Relaxed structures from a DFT study of these cases:
- an O vacancy near the interface of amorphous HfO2 on amorphous InGaZn4O7
- an O vacancy with added 2 H near the interface of amorphous HfO2 on amorphous InGaZn4O7

They can include metastable forms and reference structures, such as a clean host or a free molecule. Learned potentials proposed many of the starting structures, and made any amorphous part.

A periodic cell (Ga11H2Hf40In11O156Zn44, charge +2), relaxed in r2SCAN:
264
Lattice="11 0 0 0 11 0 0 0 26.5684" pbc="T T T"
O 4.543 8.613 0.082
O 0.062 7.02 0.425
O 3.105 6.439 0.554
In 1.459 2.584 0.847
O 6.991 9.059 0.935
Zn 7.337 7.154 1.067
O 1.88 10.017 1.149
O 6.234 5.566 1.256
Zn 2.973 8.401 1.327
Zn 10.95 10.835 1.309
Zn 5.938 1.809 1.443
O 1.395 4.569 1.449
O 5.2 10.977 1.519
In 8.285 10.579 1.772
Zn 4.469 5.952 1.928
Zn 10.168 6.846 2.011
Zn 3.339 0.095 2.092
O 10.851 1.817 2.061
O 7.695 1.567 2.411
O 2.608 1.866 2.46
O 5.292 3.349 2.452
Zn 5.663 9.19 2.464
O 8.877 4.232 2.741
Zn 6.892 4.367 2.686
O 8.488 7.148 2.705
O 4.308 7.859 2.747
Ga 9.24 2.449 2.826
H 10.204 9.308 3.172
Zn 1.56 5.148 3.252
O 3.492 5.497 3.618
Zn 0.962 1.91 3.724
In 3.734 3.222 3.73
O 0.138 6.414 3.692
O 7.023 9.984 3.671
O 3.914 10.617 3.965
O 10.289 9.206 4.144
In 8.853 5.752 4.276
Zn 5.724 0.274 4.357
Ga 3.726 7.19 4.441
O 1.746 3.551 4.481
O 2.2 8.371 4.509
O 9.909 1.96 4.565
O 6.921 4.936 4.627
Ga 0.469 7.838 4.813
Zn 10.109 0.071 4.862
Zn 8.032 8.928 4.883
O 5.011 2.086 5.009
O 1.224 0.352 5.09
Ga 2.691 10.075 5.159
Zn 6.323 3.391 5.524
O 8.167 7.25 5.739
O 5.025 7.469 5.68
O 9.943 5.006 5.925
Zn 0.953 4.702 5.951
Zn 9.501 3.102 6.173
Zn 6.403 6.165 6.185
O 8.825 10.39 6.152
O 2.206 6.091 6.386
O 5.963 10.878 6.376
Ga 1.157 1.414 6.645
O 0.016 7.94 6.568
Zn 4.63 1.331 6.757
O 7.708 2.454 6.757
Zn 5.28 9.038 6.79
O 0.403 3.04 6.946
O 5.272 4.532 6.906
O 3.262 9.565 6.862
Ga 7.616 0.545 6.97
O 2.814 1.181 7.4
In 9.399 6.612 7.395
Zn 10.242 9.584 7.435
Zn 3.603 5.292 7.471
O 0.019 0.376 7.672
Zn 1.874 7.599 7.653
O 7.558 5.553 7.984
O 6.306 8.366 8.35
O 5.197 2.028 8.495
In 6.514 3.683 8.452
Ga 2.626 10.48 8.454
Zn 0.614 3.921 8.749
O 7.667 0.296 8.766
O 10.665 5.61 8.753
O 9.369 8.411 8.766
O 1.353 9.142 8.775
O 2.572 4.155 8.907
O 3.442 6.931 8.879
Zn 3.281 2.367 9.21
Ga 0.195 0.956 9.43
Zn 4.606 8.374 9.471
Zn 5.703 0.572 9.646
In 6.704 6.48 9.643
O 4.153 10.265 9.583
O 1.998 0.784 9.817
O 10.645 2.626 9.824
In 7.679 9.369 9.809
O 5.321 4.905 10.042
Zn 8.245 1.378 10.428
O 7.346 3.141 10.411
In 10.929 8.971 10.358
O 10.071 10.898 10.373
In 3.27 5.519 10.453
Ga 10.27 5.943 10.492
O 8.414 6.143 10.888
O 6.034 8.028 10.871
O 4.062 2.091 11.027
O 6.875 0.006 11.1
O 0.547 7.13 11.071
Zn 5.562 3.352 11.37
O 8.921 8.892 11.511
In 3.301 10.997 11.523
Zn 8.407 4.283 11.632
O 10.408 4.57 11.733
Zn 10.768 2.646 11.781
O 1.565 9.796 11.91
O 2.274 4.594 12.073
O 3.712 6.884 12.115
Zn 2.075 7.964 12.169
Zn 9.391 10.658 12.247
O 9.075 1.624 12.28
Zn 2.748 2.677 12.401
Zn 8.278 7.409 12.554
Ga 5.154 7.965 12.593
O 4.68 9.751 12.582
Zn 6.357 10.784 12.942
O 1.016 1.826 12.982
Zn 0.584 5.459 13.06
O 5.141 4.016 13.155
O 6.532 7.034 13.427
O 3.701 0.96 13.452
O 8.178 4.122 13.559
Zn 3.5 5.152 13.575
Zn 1.038 10.883 13.69
O 6.536 1.623 13.767
Ga 8.262 2.288 13.849
O 1.391 7.135 13.772
O 9.552 6.686 13.857
O 10.208 9.999 13.87
Zn 6.471 5.09 13.98
Zn 10.747 8.146 14.287
O 7.142 9.599 14.282
O 2.963 3.233 14.398
O 10.952 4.286 14.625
Zn 4.078 10.287 14.6
Hf 4.811 2.239 14.664
O 4.517 8.239 14.727
O 2.183 9.761 14.881
Hf 1.147 2.71 14.975
O 9.312 1.531 15.155
Hf 9.289 5.27 15.298
O 3.135 5.784 15.398
Hf 2.585 7.735 15.406
Hf 8.728 10.342 15.354
Hf 6.5 7.848 15.535
O 7.274 5.905 15.603
O 0.972 0.899 15.661
O 4.767 0.696 16.02
O 5.152 3.784 16.001
O 0.644 7.995 16.123
O 8.464 8.352 16.091
O 8.221 3.774 16.215
O 7.528 0.481 16.533
O 10.219 10.028 16.631
O 1.885 3.305 16.801
Hf 1.301 10.277 16.852
Hf 3.438 4.626 17.037
O 5.394 6.571 17.014
O 5.87 9.096 17.044
O 9.833 6.026 17.088
Hf 8.757 2.077 17.182
O 2.89 8.755 17.196
Hf 6.639 4.728 17.353
Hf 10.092 8.032 17.41
Hf 5.845 0.056 17.66
O 10.301 3.515 18.015
O 1.965 0.627 18.16
Hf 4.456 7.909 18.207
O 10.179 1.05 18.276
O 7.272 2.851 18.307
O 3.006 6.187 18.264
Hf 0.953 2.288 18.474
O 4.926 4.268 18.454
O 0.335 9.373 18.61
O 7.729 5.825 18.737
O 8.776 8.65 18.887
O 7.519 0.242 18.992
O 4.658 9.884 18.988
Hf 9.627 5.097 19.126
O 5.145 1.461 19.213
O 2.363 3.756 19.212
O 0.366 6.802 19.262
Hf 9.411 10.59 19.486
O 5.683 7.411 19.818
Hf 4.257 3.209 20.016
Hf 1.919 5.641 20.013
Hf 7.71 7.632 20.232
Hf 7.247 1.95 20.271
O 8.691 3.61 20.33
Hf 1.16 8.736 20.289
O 0.639 2.022 20.49
O 2.881 7.547 20.496
Hf 4.403 10.946 20.612
O -0.001 4.652 20.696
O 9.017 1.062 20.835
O 9.07 6.394 20.882
O 2.465 10.199 21.023
O 10.98 10.355 20.962
O 5.96 3.404 21.064
O 3.386 1.672 21.158
O 3.635 4.932 21.175
O 8.42 9.498 21.261
O 6.207 0.517 21.451
Hf 10.001 2.713 21.546
Hf 4.749 7.363 21.645
Hf 1.623 0.869 21.858
O 0.169 7.942 21.911
O 4.87 9.407 21.871
O 6.815 7.924 22.142
O 1.529 5.876 22.269
Hf 10.337 5.831 22.351
O 7.923 2.527 22.647
O 5.74 5.864 22.664
Hf 9.932 9.942 22.671
Hf 6.695 10.01 22.707
O 10.823 1.123 22.919
O 1.798 3 22.896
Hf 6.584 4.03 22.923
Hf 2.979 4.498 23.059
O 10.39 3.914 23.168
O 8.354 5.48 23.367
O 3.636 7.576 23.357
Hf 1.602 7.661 23.466
O 4.682 3.384 23.576
O 8.39 10.871 23.606
O 9.026 8.274 23.703
O 0.681 9.547 23.794
O 2.314 0.705 23.873
Hf 7.16 7.026 24.023
O 5.82 0.532 24.25
O 0.081 6.575 24.362
Hf 0.554 2.358 24.51
O 6.237 8.874 24.513
Hf 7.765 1.508 24.678
O 2.628 5.667 24.7
Hf 4.091 1.811 24.846
Zn 9.215 4.121 24.824
O 7.248 3.584 24.934
O 9.582 2.073 25.104
O 5.711 6.107 25.217
Hf 4.051 7.186 25.396
Hf 9.924 7.869 25.439
O 2.133 8.288 25.379
Hf 1.87 10.366 25.448
O 2.459 2.886 25.539
O 0.103 4.067 25.708
H 9.8 10.51 25.72
O 3.765 0.003 25.821
O 8.293 6.924 25.877
O 0.787 0.947 26.143
O 10.289 9.769 26.113
Hf 5.743 10.202 26.096
O 5.202 2.542 26.305
Zn 5.982 4.37 26.251
Hf 1.297 5.591 26.287
O 7.434 0.419 26.371

A periodic cell (Ga11H2Hf40In11O156Zn44), relaxed in r2SCAN:
264
Lattice="11 0 0 0 11 0 0 0 26.5684" pbc="T T T"
O 4.471 8.622 0.089
O 10.979 7.222 0.516
O 3.015 6.457 0.586
In 1.496 2.598 0.818
O 6.88 9.018 0.956
Zn 7.411 7.129 1.083
O 1.852 10.007 1.111
O 6.221 5.594 1.238
Zn 10.968 10.936 1.161
O 1.337 4.562 1.423
Zn 2.936 8.378 1.438
O 5.275 0.01 1.523
Zn 5.764 1.904 1.453
In 7.873 10.669 1.809
O 10.849 1.812 1.95
Zn 4.447 5.909 1.974
Zn 3.366 0.077 2.074
O 7.629 1.681 2.321
Zn 10.266 7.685 2.263
H 9.646 10.633 2.304
O 2.611 1.836 2.419
O 5.194 3.457 2.405
O 8.875 4.218 2.619
Zn 5.582 9.046 2.56
Zn 6.882 4.364 2.658
O 8.454 7.271 2.743
Ga 9.243 2.451 2.756
O 4.229 7.76 2.806
Zn 1.47 5.142 3.227
O 3.427 5.41 3.596
Zn 0.932 1.855 3.685
O 0.111 6.44 3.659
O 6.977 9.928 3.655
In 3.699 3.209 3.77
O 10.318 9.052 3.894
O 3.934 10.539 3.908
In 8.982 5.703 4.148
Zn 5.706 0.224 4.394
O 9.915 1.848 4.442
O 1.678 3.512 4.411
O 2.188 8.328 4.475
Zn 8.253 8.732 4.532
O 7.025 4.878 4.568
Ga 3.588 6.999 4.621
Zn 10.157 10.887 4.612
Ga 0.438 7.874 4.808
O 1.234 0.276 5.025
O 5.038 2.056 4.959
Ga 2.708 10.006 5.122
Zn 6.396 3.343 5.48
O 5.07 7.388 5.628
O 8.272 7.175 5.658
Zn 1.034 4.672 5.919
O 10.036 4.936 5.85
O 8.892 10.33 6.009
Zn 9.566 3.029 6.084
Zn 6.502 6.125 6.099
O 2.392 6.091 6.201
O 5.981 10.843 6.37
Ga 1.168 1.318 6.601
O 0.119 7.896 6.601
Zn 4.676 1.345 6.744
O 7.773 2.381 6.68
Zn 5.356 8.968 6.702
O 5.342 4.473 6.849
O 3.271 9.445 6.826
Ga 7.697 0.466 6.867
O 0.45 2.968 6.903
O 2.849 1.086 7.321
In 9.466 6.539 7.327
Zn 10.2 9.553 7.323
Zn 3.693 5.258 7.449
Zn 2.009 7.653 7.554
O 0.073 0.291 7.682
O 7.633 5.5 7.924
O 6.359 8.312 8.287
In 6.601 3.624 8.396
Ga 2.692 10.448 8.422
O 5.215 2.01 8.501
O 7.736 0.249 8.691
Zn 0.638 3.853 8.701
O 10.691 5.541 8.74
O 9.407 8.383 8.714
O 2.601 4.131 8.846
O 3.485 6.877 8.807
O 1.49 9.088 8.846
Zn 3.321 2.356 9.2
Ga 0.266 0.911 9.422
Zn 4.647 8.337 9.363
Zn 5.812 0.499 9.529
O 4.239 10.241 9.54
In 6.745 6.426 9.566
In 7.713 9.323 9.75
O 2.079 0.777 9.783
O 10.728 2.58 9.867
O 5.342 4.882 10.018
In 10.922 8.909 10.251
Zn 8.316 1.371 10.371
O 7.387 3.116 10.41
In 3.287 5.481 10.41
O 10.14 10.869 10.384
Ga 10.297 5.88 10.474
O 6.079 8.002 10.798
O 8.437 6.108 10.878
O 4.032 2.139 11.068
O 0.549 7.101 11.073
O 6.956 10.997 11.065
Zn 5.583 3.351 11.335
In 3.41 0.022 11.468
O 8.937 8.856 11.482
Zn 8.426 4.257 11.638
Zn 10.823 2.622 11.824
O 10.432 4.549 11.774
O 1.675 9.84 11.917
O 2.279 4.611 12.104
O 3.741 6.885 12.099
Zn 2.109 7.975 12.063
Zn 9.358 10.629 12.198
O 9.117 1.624 12.279
Zn 2.752 2.689 12.47
Zn 8.274 7.37 12.506
Ga 5.2 7.981 12.457
O 4.734 9.758 12.568
Zn 6.398 10.8 12.904
Zn 0.625 5.526 13.037
O 1.012 1.83 13.176
O 5.177 4.031 13.151
O 6.497 7.08 13.441
O 3.766 0.986 13.476
Zn 3.562 5.219 13.523
Zn 1.06 10.838 13.536
O 8.211 4.148 13.599
O 1.392 7.276 13.725
O 6.577 1.624 13.776
Ga 8.294 2.303 13.821
O 9.535 6.722 13.866
O 10.214 10.052 13.85
Zn 6.487 5.112 14.012
Zn 10.719 8.195 14.261
O 7.148 9.641 14.309
O 3.011 3.267 14.462
Zn 4.077 10.367 14.626
Hf 4.865 2.283 14.666
O 0.021 4.389 14.69
O 4.48 8.406 14.838
O 2.092 10.025 15.025
Hf 1.179 2.822 15.081
O 9.307 1.557 15.163
Hf 9.302 5.322 15.315
O 3.158 5.938 15.321
Hf 2.542 7.869 15.367
Hf 8.746 10.396 15.352
Hf 6.495 7.918 15.514
O 7.289 5.973 15.63
O 5.247 3.873 15.961
O 4.805 0.781 16.07
O 0.616 7.967 16.106
O 8.466 8.412 16.103
O 0.841 1.316 16.299
O 8.261 3.829 16.259
O 7.574 0.486 16.599
O 10.268 10.074 16.596
O 1.987 3.546 16.864
Hf 3.553 4.814 16.959
O 5.327 6.552 17.004
Hf 1.301 10.39 16.995
O 9.816 6.07 17.131
O 5.893 9.102 17.082
Hf 8.808 2.107 17.191
O 2.842 8.794 17.232
Hf 6.665 4.735 17.369
Hf 10.079 8.086 17.393
Hf 5.862 0.077 17.695
O 10.316 3.538 18.05
Hf 4.439 7.942 18.195
O 7.283 2.835 18.306
O 3.006 6.209 18.321
O 2.06 0.587 18.411
O 10.133 1.048 18.359
Hf 1.005 2.289 18.37
O 4.928 4.268 18.448
O 0.309 9.39 18.634
O 7.711 5.851 18.773
O 8.761 8.659 18.902
O 4.649 9.896 18.996
O 7.465 0.216 19.067
Hf 9.624 5.125 19.146
O 5.13 1.48 19.232
O 2.301 3.723 19.341
O 0.358 6.821 19.333
Hf 9.368 10.6 19.544
O 5.636 7.418 19.816
Hf 4.218 3.223 20.011
Hf 1.9 5.626 20.046
Hf 7.671 7.636 20.229
Hf 7.207 1.96 20.292
O 8.658 3.629 20.343
Hf 1.127 8.726 20.324
O 0.588 2.023 20.461
O 2.828 7.545 20.558
Hf 4.356 10.947 20.62
O 10.953 4.665 20.728
O 8.969 1.074 20.885
O 9.05 6.426 20.91
O 2.426 10.194 21.047
O 10.946 10.35 21.012
O 5.92 3.414 21.075
O 3.377 1.681 21.178
O 3.6 4.954 21.231
O 8.384 9.505 21.282
O 6.155 0.518 21.466
Hf 9.993 2.724 21.516
Hf 4.707 7.357 21.659
Hf 1.593 0.9 21.816
O 4.809 9.405 21.895
O 0.159 7.997 21.996
O 6.769 7.941 22.129
O 1.452 5.856 22.323
Hf 10.271 5.825 22.396
O 5.763 5.876 22.634
O 7.858 2.525 22.664
Hf 6.659 10.002 22.697
Hf 9.885 9.954 22.723
O 10.82 1.109 22.945
O 1.777 2.968 22.916
Hf 6.54 4.051 22.931
Hf 2.91 4.513 23.111
O 10.351 3.896 23.172
O 8.34 5.481 23.387
O 3.587 7.438 23.365
Hf 1.536 7.612 23.525
O 4.638 3.428 23.584
O 8.333 10.901 23.587
O 8.924 8.294 23.701
O 2.371 0.543 23.803
Hf 7.142 7.048 24.032
O 0.351 9.424 24.153
O 5.772 0.545 24.252
O 0.007 6.596 24.437
Hf 0.474 2.383 24.52
O 6.188 8.884 24.505
Hf 7.726 1.537 24.646
Hf 4.083 1.8 24.794
O 2.499 5.663 24.772
O 7.212 3.608 24.938
Zn 9.175 4.17 24.866
O 9.521 2.116 25.128
O 5.668 6.107 25.193
O 2.194 8.333 25.329
Hf 3.99 7.146 25.448
Hf 1.932 10.374 25.449
O 2.404 2.805 25.483
Hf 9.885 8.026 25.467
O 0.061 4.108 25.707
O 3.771 0.07 25.903
O 8.272 6.973 25.85
O 0.74 0.896 26.072
Hf 5.693 10.172 26.095
H 9.066 10.428 26.135
O 7.462 0.332 26.302
O 5.162 2.57 26.258
Zn 5.962 4.397 26.259
Hf 1.144 5.701 26.378
O 9.754 9.809 26.475

A periodic cell (Ga11H2Hf40In11O156Zn44), relaxed in r2SCAN:
264
Lattice="11 0 0 0 11 0 0 0 26.5684" pbc="T T T"
O 4.465 8.601 0.099
O 2.962 6.49 0.64
O 0.09 7.495 0.612
H 0.768 8.212 0.593
In 1.477 2.627 0.84
O 6.89 9 0.908
Zn 7.325 7.094 1.087
O 1.798 9.892 1.127
Zn 0.094 10.96 1.129
O 6.163 5.548 1.27
H 9.738 10.001 1.293
O 1.251 4.602 1.422
Zn 5.812 1.828 1.482
Zn 3.022 8.42 1.506
O 5.206 10.96 1.489
In 7.949 10.62 1.687
O 10.841 1.721 2.014
Zn 4.435 5.967 2.002
Zn 3.325 0.074 2.064
O 7.729 1.559 2.333
O 2.602 1.845 2.424
Zn 10.158 7.869 2.388
O 5.298 3.334 2.524
Zn 5.621 9.114 2.553
O 8.869 4.196 2.668
Zn 6.886 4.38 2.704
O 8.421 7.222 2.695
Ga 9.26 2.44 2.817
O 4.294 7.796 2.855
Zn 1.458 5.212 3.214
O 3.427 5.441 3.603
O 7.057 9.996 3.613
Zn 0.958 1.876 3.72
O 0.103 6.545 3.653
In 3.705 3.223 3.783
O 10.291 9.191 3.919
O 3.959 10.586 3.913
In 8.977 5.748 4.159
Zn 5.743 0.273 4.386
O 1.672 3.569 4.388
O 9.935 1.9 4.517
O 2.206 8.38 4.491
O 7.032 4.92 4.612
Ga 3.593 7.021 4.665
Zn 8.202 8.886 4.728
Ga 0.44 7.97 4.809
Zn 10.188 10.972 4.758
O 5.029 2.078 5.016
O 1.271 0.326 5.07
Ga 2.749 10.052 5.144
Zn 6.376 3.383 5.508
O 8.273 7.235 5.671
O 5.071 7.419 5.676
Zn 1.042 4.73 5.907
O 10.041 5.001 5.86
Zn 9.571 3.101 6.133
Zn 6.505 6.16 6.137
O 8.893 10.359 6.091
O 2.411 6.136 6.216
O 6.009 10.861 6.363
Ga 1.196 1.391 6.634
O 0.121 7.951 6.598
O 7.778 2.432 6.723
Zn 5.356 9.002 6.747
Zn 4.691 1.345 6.78
Ga 7.693 0.521 6.922
O 0.483 3.046 6.911
O 5.338 4.512 6.887
O 3.291 9.502 6.857
In 9.466 6.598 7.347
O 2.86 1.14 7.383
Zn 10.265 9.593 7.411
Zn 3.691 5.296 7.49
Zn 2.004 7.693 7.574
O 0.049 0.381 7.677
O 7.629 5.551 7.947
O 6.359 8.357 8.331
In 6.6 3.661 8.424
O 5.228 2.034 8.523
Ga 2.683 10.492 8.455
O 7.713 0.286 8.735
Zn 0.647 3.91 8.718
O 10.705 5.6 8.743
O 3.468 6.929 8.841
O 9.424 8.415 8.757
O 1.428 9.161 8.81
O 2.609 4.172 8.886
Zn 3.324 2.386 9.22
Ga 0.241 0.963 9.43
Zn 4.646 8.375 9.417
Zn 5.771 0.542 9.607
In 6.739 6.468 9.599
O 4.203 10.268 9.591
O 2.047 0.811 9.822
O 10.679 2.633 9.828
In 7.725 9.359 9.785
O 5.339 4.92 10.052
In 10.958 8.971 10.328
Zn 8.289 1.388 10.405
O 7.375 3.144 10.432
O 10.114 10.914 10.386
In 3.285 5.533 10.451
Ga 10.3 5.939 10.476
O 6.057 8.027 10.842
O 8.441 6.148 10.886
O 6.932 0.008 11.096
O 4.059 2.128 11.069
O 0.566 7.134 11.083
Zn 5.573 3.377 11.363
In 3.342 0.019 11.52
O 8.953 8.893 11.511
Zn 8.427 4.291 11.637
O 10.422 4.581 11.75
Zn 10.783 2.652 11.78
O 1.602 9.828 11.943
O 2.281 4.626 12.106
O 3.723 6.894 12.143
Zn 2.087 7.98 12.159
Zn 9.401 10.661 12.235
O 9.094 1.632 12.298
Zn 2.735 2.703 12.411
Zn 8.301 7.402 12.528
Ga 5.183 7.977 12.523
O 4.709 9.76 12.605
Zn 6.384 10.801 12.929
O 1.014 1.857 13.024
Zn 0.601 5.471 13.062
O 5.155 4.025 13.19
O 6.537 7.064 13.421
O 3.711 0.967 13.488
O 8.2 4.139 13.587
Zn 3.511 5.168 13.609
Zn 1.052 10.904 13.679
O 6.546 1.628 13.798
Ga 8.269 2.3 13.845
O 1.382 7.168 13.776
O 9.532 6.706 13.894
O 10.211 10.024 13.884
Zn 6.492 5.119 13.96
Zn 10.737 8.168 14.287
O 7.139 9.614 14.303
O 2.968 3.25 14.42
Zn 4.083 10.293 14.604
Hf 4.811 2.257 14.678
O 10.958 4.318 14.668
O 4.503 8.258 14.785
O 2.17 9.8 14.92
Hf 1.156 2.74 15.013
O 9.292 1.553 15.184
Hf 9.283 5.285 15.324
Hf 2.564 7.76 15.4
Hf 8.729 10.366 15.356
O 3.101 5.805 15.453
Hf 6.5 7.867 15.506
O 7.259 5.919 15.614
O 0.947 0.936 15.7
O 4.774 0.714 16.042
O 5.118 3.79 16.058
O 0.623 7.998 16.143
O 8.458 8.372 16.103
O 8.211 3.797 16.262
O 7.537 0.478 16.569
O 10.212 10.045 16.638
O 1.884 3.343 16.854
Hf 1.282 10.294 16.87
O 5.361 6.538 17.023
O 5.886 9.095 17.033
Hf 3.423 4.675 17.111
O 9.811 6.043 17.134
Hf 8.752 2.083 17.206
O 2.868 8.75 17.216
Hf 6.601 4.716 17.364
Hf 10.059 8.059 17.419
Hf 5.841 0.066 17.669
O 1.959 0.656 18.147
O 10.281 3.518 18.057
Hf 4.471 7.929 18.165
O 10.146 1.042 18.322
O 7.246 2.833 18.326
O 2.995 6.214 18.399
Hf 0.931 2.281 18.517
O 4.897 4.256 18.522
O 0.294 9.379 18.644
O 7.683 5.824 18.765
O 8.738 8.638 18.918
O 7.477 0.231 19.033
O 4.698 9.87 18.974
O 5.094 1.465 19.229
Hf 9.579 5.094 19.162
O 2.311 3.752 19.296
O 0.324 6.816 19.366
Hf 9.358 10.581 19.554
O 5.604 7.392 19.826
Hf 4.197 3.188 20.078
Hf 1.859 5.631 20.112
Hf 7.652 7.615 20.246
Hf 7.21 1.949 20.293
O 8.658 3.603 20.365
Hf 1.042 8.725 20.356
O 0.621 1.948 20.528
Hf 4.358 10.928 20.588
O 10.942 4.641 20.739
O 2.401 10.244 20.7
O 2.706 7.529 20.768
O 8.976 1.081 20.854
O 8.991 6.365 20.92
O 10.882 10.308 21.045
O 5.91 3.372 21.108
O 3.348 1.627 21.22
O 3.591 4.955 21.247
O 8.374 9.487 21.309
O 6.17 0.488 21.449
Hf 10.002 2.698 21.56
Hf 4.69 7.316 21.661
Hf 1.585 0.716 21.883
O 4.758 9.386 21.887
O 10.992 7.913 22.05
O 6.726 7.907 22.13
O 1.417 5.839 22.365
Hf 10.237 5.835 22.414
O 7.886 2.5 22.682
O 5.751 5.827 22.662
Hf 6.671 9.972 22.662
O 1.703 3.086 22.88
Hf 9.96 9.892 22.853
O 10.802 1.085 22.971
Hf 6.537 3.99 22.968
Hf 2.919 4.512 23.14
O 10.315 3.896 23.198
O 1.402 9.706 23.158
O 8.299 5.443 23.434
O 3.64 7.375 23.414
Hf 1.626 7.673 23.398
O 4.62 3.387 23.604
O 8.318 10.844 23.571
O 8.88 8.176 23.658
O 2.32 0.897 23.873
Hf 7.056 6.992 24.038
O 5.758 0.575 24.274
Hf 0.523 2.418 24.5
O 0.016 6.657 24.497
O 6.181 8.869 24.494
Hf 7.78 1.469 24.659
O 2.528 5.608 24.836
Hf 4.061 1.806 24.859
Zn 9.137 4.12 24.875
O 7.163 3.53 24.971
O 10.614 9.72 24.973
O 9.553 2.118 25.149
O 5.604 6.071 25.234
Hf 1.798 10.372 25.182
O 2.067 8.292 25.302
Hf 9.79 7.962 25.384
O 2.396 2.922 25.528
Hf 3.947 7.136 25.484
O 0.043 4.152 25.706
O 3.686 10.963 25.782
O 8.188 6.926 25.885
Hf 5.641 10.175 26.045
O 0.804 0.927 26.106
O 7.367 0.363 26.324
Zn 5.91 4.347 26.287
Hf 1.165 5.695 26.317
O 5.071 2.566 26.377
